Relaxed crystal structures

RaCa3Ti4O12 (I4mm), relaxed in r2SCAN+rVV10:
{"group": "I4mm", "cell": {"a": 7.603, "c": 8.593}, "sites": [["Ra", "2a", 0, 0, 0.0125], ["Ca", "2a", 0, 0, 0.4468], ["Ca", "4b", 0, 0.5, 0.455], ["Ti", "8c", 0.2433, 0.2433, 0.7371], ["O", "8c", 0.2252, 0.2252, 0.5311], ["O", "8d", 0.2517, 0, 0.2657], ["O", "8d", 0.2558, 0, 0.7954]]}

RaSr3Ti4O12 (I4mm), relaxed in r2SCAN+rVV10:
{"group": "I4mm", "cell": {"a": 7.853, "c": 7.935}, "sites": [["Ra", "2a", 0, 0, 0.0012], ["Sr", "2a", 0, 0, 0.4957], ["Sr", "4b", 0, 0.5, 0.4967], ["Ti", "8c", 0.2496, 0.2496, 0.7442], ["O", "8c", 0.2459, 0.2459, 0.5091], ["O", "8d", 0.2522, 0, 0.2601], ["O", "8d", 0.2541, 0, 0.7551]]}

BaCa3Ti4O12 (I4mm), relaxed in r2SCAN+rVV10:
{"group": "I4mm", "cell": {"a": 7.653, "c": 8.156}, "sites": [["Ba", "2a", 0, 0, 0.0131], ["Ca", "2a", 0, 0, 0.4561], ["Ca", "4b", 0, 0.5, 0.4739], ["Ti", "8c", 0.2445, 0.2445, 0.7444], ["O", "8c", 0.2241, 0.2241, 0.5251], ["O", "8d", 0.2522, 0, 0.2585], ["O", "8d", 0.257, 0, 0.7978]]}

BaSr3Zr4O12 (I4mm), relaxed in r2SCAN+rVV10:
{"group": "I4mm", "cell": {"a": 8.279, "c": 8.256}, "sites": [["Ba", "2a", 0, 0, 0.0026], ["Sr", "2a", 0, 0, 0.4741], ["Sr", "4b", 0, 0.5, 0.5003], ["Zr", "8c", 0.2482, 0.2482, 0.7505], ["O", "8c", 0.2175, 0.2175, 0.5038], ["O", "8d", 0.2519, 0, 0.2253], ["O", "8d", 0.2587, 0, 0.7893]]}
